Relaxed structures from a DFT study of these cases:
- I in place of one Si atom in the top plane of the Si-terminated TaSi2(10-12) surface
- I in place of one Si atom 0.4 Å below the Si-terminated TaSi2(10-12) surface
- I in place of one Si atom 4.2 Å below the Si-terminated TaSi2(10-12) surface

They can include metastable forms, forms that only their symmetry keeps from distorting, and reference structures, such as a clean host or a free molecule. Many lattices were held, and may come from another functional. Learned potentials proposed many of the starting structures, and made any amorphous part.

A slab (1 I, 51 Si and 24 Ta atoms), relaxed in rev-vdW-DF2 with the first 24 atoms held:
76
Lattice="9.6002 0 0 0 10.607 0 0 0 23.9" pbc="T T F"
Si 1.147 6.573 5.538
Si 5.947 6.573 5.538
Si 3.547 10.157 5.5
Si 8.347 10.157 5.5
Si 2.4 2.47 5.988
Si 7.2 2.47 5.988
Si 3.654 5.536 6.361
Si 8.454 5.536 6.361
Ta 1.2 9.047 6.38
Ta 6 9.047 6.38
Ta 0 1.433 6.81
Ta 4.8 1.433 6.81
Ta 1.2 4.425 7.24
Ta 6 4.425 7.24
Si 3.654 7.937 7.259
Si 8.454 7.937 7.259
Si 2.4 0.395 7.632
Si 7.2 0.395 7.632
Si 3.547 3.315 8.12
Si 8.347 3.315 8.12
Si 1.147 6.899 8.082
Si 5.947 6.899 8.082
Si 0 9.819 8.569
Si 4.8 9.819 8.569
Si 1.252 2.266 8.926
Si 6.05 2.265 8.931
Ta 3.588 5.787 8.983
Ta 8.387 5.785 8.972
Ta 2.39 8.769 9.412
Ta 7.189 8.768 9.411
Ta 3.598 1.166 9.83
Ta 8.4 1.164 9.829
Si 1.246 4.67 9.824
Si 6.036 4.673 9.828
Si 4.791 7.747 10.22
Si 9.595 7.745 10.222
Si 1.135 0.055 10.709
Si 5.941 0.058 10.713
Si 8.346 3.649 10.685
Si 3.541 3.654 10.715
Si 7.185 6.569 11.149
Si 2.382 6.563 11.168
Ta 1.204 2.544 11.542
Si 3.652 9.642 11.549
Si 8.456 9.644 11.545
Ta 5.994 2.543 11.556
Ta 0.004 5.544 11.964
Ta 4.801 5.563 11.985
Si 3.653 1.451 12.437
Si 8.474 1.461 12.436
Ta 1.187 8.507 12.424
Ta 5.983 8.521 12.404
Si 7.19 4.509 12.78
Si 2.365 4.484 12.884
Si 1.157 0.373 13.287
Si 5.954 0.363 13.329
Si 3.536 7.429 13.288
Si 8.34 7.414 13.262
Si 0.004 3.306 13.788
Si 4.808 3.275 13.823
Ta 3.569 9.899 14.126
Ta 8.348 9.887 14.114
Si 1.205 6.39 14.274
Si 6.036 6.438 14.291
Ta 2.377 2.25 14.549
Ta 7.194 2.298 14.481
Ta 3.684 5.3 14.937
Ta 8.39 5.28 14.88
Si 6.014 8.921 15.048
Si 1.195 9.003 15.057
Si 0.093 1.161 15.343
Si 4.894 1.236 15.355
Si 6.049 4.357 15.712
Si 3.941 7.722 15.686
Si 8.756 7.693 15.659
I 2.277 3.848 16.924

A slab (1 I, 51 Si and 24 Ta atoms), relaxed in rev-vdW-DF2 with the first 24 atoms held:
76
Lattice="9.6002 0 0 0 10.607 0 0 0 23.9" pbc="T T F"
Si 1.147 6.573 5.538
Si 5.947 6.573 5.538
Si 3.547 10.157 5.5
Si 8.347 10.157 5.5
Si 2.4 2.47 5.988
Si 7.2 2.47 5.988
Si 3.654 5.536 6.361
Si 8.454 5.536 6.361
Ta 1.2 9.047 6.38
Ta 6 9.047 6.38
Ta 0 1.433 6.81
Ta 4.8 1.433 6.81
Ta 1.2 4.425 7.24
Ta 6 4.425 7.24
Si 3.654 7.937 7.259
Si 8.454 7.937 7.259
Si 2.4 0.395 7.632
Si 7.2 0.395 7.632
Si 3.547 3.315 8.12
Si 8.347 3.315 8.12
Si 1.147 6.899 8.082
Si 5.947 6.899 8.082
Si 0 9.819 8.569
Si 4.8 9.819 8.569
Si 1.249 2.258 8.934
Si 6.051 2.261 8.93
Ta 3.585 5.789 8.976
Ta 8.384 5.785 8.97
Ta 2.383 8.769 9.41
Ta 7.187 8.773 9.406
Ta 3.593 1.161 9.821
Si 1.24 4.661 9.828
Si 6.043 4.668 9.823
Ta 8.397 1.162 9.858
Si 9.581 7.75 10.207
Si 4.789 7.753 10.211
Si 1.133 0.052 10.749
Si 5.934 0.053 10.723
Si 3.548 3.649 10.686
Si 8.346 3.651 10.69
Si 2.373 6.571 11.142
Si 7.184 6.572 11.145
Si 3.642 9.636 11.545
Ta 1.208 2.542 11.553
Ta 6.009 2.536 11.551
Si 8.439 9.626 11.563
Ta 9.598 5.547 11.984
Ta 4.799 5.573 11.955
Si 3.65 1.429 12.409
Ta 1.174 8.513 12.383
Ta 5.978 8.52 12.402
Si 8.46 1.422 12.494
Si 2.381 4.528 12.771
Si 7.168 4.528 12.768
Si 3.523 7.416 13.257
Si 8.329 7.407 13.276
Si 5.951 0.355 13.365
Si 1.121 0.338 13.488
Si 4.768 3.305 13.761
Si 9.598 3.279 13.782
Ta 8.348 9.847 14.145
Ta 3.544 9.881 14.113
Si 1.177 6.407 14.301
Si 5.974 6.416 14.28
Ta 2.437 2.331 14.447
Ta 7.121 2.365 14.492
Ta 8.379 5.241 14.916
Ta 3.582 5.27 14.906
Si 1.215 8.849 15.012
Si 5.978 8.856 15.039
Si 4.773 1.32 15.322
Si 1.179 4.339 15.701
Si 5.919 4.366 15.712
Si 3.874 7.69 15.674
Si 8.67 7.672 15.691
I 8.499 0.936 16.494

A slab (1 I, 51 Si and 24 Ta atoms), relaxed in rev-vdW-DF2 with the first 24 atoms held:
76
Lattice="9.6002 0 0 0 10.607 0 0 0 23.9" pbc="T T F"
Si 1.147 6.573 5.538
Si 5.947 6.573 5.538
Si 3.547 10.157 5.5
Si 8.347 10.157 5.5
Si 2.4 2.47 5.988
Si 7.2 2.47 5.988
Si 3.654 5.536 6.361
Si 8.454 5.536 6.361
Ta 1.2 9.047 6.38
Ta 6 9.047 6.38
Ta 0 1.433 6.81
Ta 4.8 1.433 6.81
Ta 1.2 4.425 7.24
Ta 6 4.425 7.24
Si 3.654 7.937 7.259
Si 8.454 7.937 7.259
Si 2.4 0.395 7.632
Si 7.2 0.395 7.632
Si 3.547 3.315 8.12
Si 8.347 3.315 8.12
Si 1.147 6.899 8.082
Si 5.947 6.899 8.082
Si 0 9.819 8.569
Si 4.8 9.819 8.569
Si 1.247 2.257 8.928
Si 6.053 2.261 8.926
Ta 3.584 5.789 8.978
Ta 8.385 5.787 8.976
Ta 2.389 8.769 9.41
Ta 7.189 8.767 9.41
Ta 3.596 1.158 9.815
Si 1.235 4.664 9.831
Si 6.043 4.668 9.825
Ta 8.396 1.165 9.852
Si 9.588 7.748 10.217
Si 4.793 7.755 10.218
Si 1.14 0.051 10.738
Si 5.938 0.059 10.716
Si 3.549 3.645 10.68
Si 8.338 3.653 10.696
Si 2.374 6.572 11.151
Si 7.179 6.571 11.153
Ta 1.206 2.534 11.542
Ta 6.006 2.542 11.544
Si 3.645 9.64 11.544
Si 8.451 9.633 11.541
Ta 9.599 5.543 12.002
Ta 4.796 5.565 11.96
Si 3.652 1.424 12.396
Ta 1.184 8.525 12.392
Ta 5.994 8.532 12.425
Si 8.453 1.416 12.498
Si 2.379 4.508 12.776
Si 7.167 4.518 12.803
Si 5.945 0.383 13.334
Si 3.535 7.434 13.258
Si 8.332 7.405 13.276
Si 1.069 0.356 13.498
Si 9.598 3.254 13.729
Si 4.77 3.285 13.775
Ta 8.33 9.825 14.091
Ta 3.533 9.897 14.112
Si 5.987 6.445 14.272
Si 1.185 6.485 14.309
Ta 2.452 2.287 14.433
Ta 7.121 2.358 14.519
Ta 3.606 5.311 14.892
Ta 8.385 5.181 14.967
Si 1.167 8.942 15.037
Si 5.987 8.968 15.083
Si 4.842 1.262 15.35
Si 1.281 4.346 15.562
Si 5.873 4.408 15.697
Si 3.921 7.725 15.673
Si 8.634 7.65 15.68
I 8.616 2.815 16.991

A slab (1 I, 51 Si and 24 Ta atoms), relaxed in rev-vdW-DF2 with the first 24 atoms held:
76
Lattice="9.6002 0 0 0 10.607 0 0 0 23.9" pbc="T T F"
Si 1.147 6.573 5.538
Si 5.947 6.573 5.538
Si 3.547 10.157 5.5
Si 8.347 10.157 5.5
Si 2.4 2.47 5.988
Si 7.2 2.47 5.988
Si 3.654 5.536 6.361
Si 8.454 5.536 6.361
Ta 1.2 9.047 6.38
Ta 6 9.047 6.38
Ta 0 1.433 6.81
Ta 4.8 1.433 6.81
Ta 1.2 4.425 7.24
Ta 6 4.425 7.24
Si 3.654 7.937 7.259
Si 8.454 7.937 7.259
Si 2.4 0.395 7.632
Si 7.2 0.395 7.632
Si 3.547 3.315 8.12
Si 8.347 3.315 8.12
Si 1.147 6.899 8.082
Si 5.947 6.899 8.082
Si 0 9.819 8.569
Si 4.8 9.819 8.569
Si 1.243 2.262 8.937
Si 6.047 2.27 8.931
Ta 3.601 5.783 8.972
Ta 8.39 5.788 8.981
Ta 2.391 8.77 9.408
Ta 7.19 8.775 9.413
Ta 3.594 1.163 9.821
Ta 8.392 1.158 9.838
Si 1.251 4.672 9.821
Si 6.049 4.672 9.828
Si 4.788 7.751 10.217
Si 9.59 7.76 10.221
Si 1.141 0.06 10.677
Si 5.938 0.06 10.718
Si 8.384 3.626 10.719
Si 3.526 3.659 10.697
Si 2.391 6.553 11.151
Si 7.165 6.571 11.156
Ta 1.222 2.513 11.535
Ta 6.01 2.555 11.549
Si 3.658 9.641 11.554
Si 8.442 9.68 11.574
Ta 9.574 5.589 11.933
Ta 4.792 5.542 11.986
Si 3.699 1.421 12.414
Ta 1.206 8.531 12.406
Ta 5.985 8.525 12.394
Si 8.481 1.498 12.477
Si 7.271 4.471 12.8
Si 2.296 4.4 12.897
Si 1.099 0.462 13.202
Si 8.348 7.476 13.238
Si 6.011 0.382 13.344
Si 3.53 7.43 13.274
Si 4.807 3.318 13.793
Si 1.255 6.288 14.011
Ta 3.54 9.918 14.156
Ta 8.451 9.876 14.176
Si 6.016 6.469 14.259
Ta 2.501 2.221 14.522
Ta 7.185 2.379 14.496
Ta 3.637 5.343 14.912
Ta 8.374 5.356 14.919
Si 6.02 9.029 15.027
Si 1.235 8.61 15.07
Si 4.92 1.366 15.349
Si 1.148 0.29 15.577
Si 5.941 4.44 15.701
Si 8.387 7.736 15.68
Si 4.025 7.76 15.68
I 0.034 3.103 15.92
Si 1.116 6.483 16.319

A slab (1 I, 51 Si and 24 Ta atoms), relaxed in rev-vdW-DF2 with the first 24 atoms held:
76
Lattice="9.6002 0 0 0 10.607 0 0 0 23.9" pbc="T T F"
Si 1.147 6.573 5.538
Si 5.947 6.573 5.538
Si 3.547 10.157 5.5
Si 8.347 10.157 5.5
Si 2.4 2.47 5.988
Si 7.2 2.47 5.988
Si 3.654 5.536 6.361
Si 8.454 5.536 6.361
Ta 1.2 9.047 6.38
Ta 6 9.047 6.38
Ta 0 1.433 6.81
Ta 4.8 1.433 6.81
Ta 1.2 4.425 7.24
Ta 6 4.425 7.24
Si 3.654 7.937 7.259
Si 8.454 7.937 7.259
Si 2.4 0.395 7.632
Si 7.2 0.395 7.632
Si 3.547 3.315 8.12
Si 8.347 3.315 8.12
Si 1.147 6.899 8.082
Si 5.947 6.899 8.082
Si 0 9.819 8.569
Si 4.8 9.819 8.569
Si 1.26 2.283 8.931
Si 6.063 2.275 8.934
Ta 3.589 5.786 8.985
Ta 8.37 5.785 8.981
Ta 2.389 8.76 9.434
Ta 7.167 8.751 9.377
Ta 3.605 1.178 9.83
Ta 8.397 1.189 9.836
Si 1.249 4.677 9.842
Si 6.029 4.673 9.838
Si 0.11 7.611 10.165
Si 4.793 7.75 10.222
Si 1.291 0.143 10.688
Si 5.847 0.079 10.703
Si 3.551 3.655 10.713
Si 8.348 3.695 10.698
Si 7.168 6.544 11.183
Si 2.41 6.551 11.187
Ta 1.196 2.568 11.588
Ta 6.015 2.551 11.582
Si 3.645 9.634 11.571
I 8.439 9.656 11.617
Ta 0.008 5.599 12.006
Ta 4.812 5.566 11.997
Ta 1.217 8.519 12.433
Ta 5.932 8.507 12.445
Si 3.677 1.447 12.464
Si 8.471 1.728 12.483
Si 2.384 4.53 12.824
Si 7.188 4.537 12.845
Si 3.532 7.406 13.317
Si 1.185 0.362 13.43
Si 5.941 0.374 13.436
Si 8.282 7.351 13.433
Si 4.807 3.287 13.844
Si 0.034 3.328 13.916
Ta 3.577 9.872 14.141
Si 1.189 6.433 14.345
Ta 8.395 9.883 14.291
Si 5.97 6.43 14.366
Ta 2.402 2.324 14.53
Ta 7.189 2.322 14.562
Ta 3.598 5.262 14.958
Ta 8.398 5.264 15.003
Si 1.235 8.882 15.085
Si 5.981 8.915 15.098
Si 0.063 1.287 15.415
Si 4.831 1.299 15.409
Si 3.87 7.696 15.727
Si 1.202 4.384 15.793
Si 5.963 4.362 15.766
Si 8.732 7.688 15.807
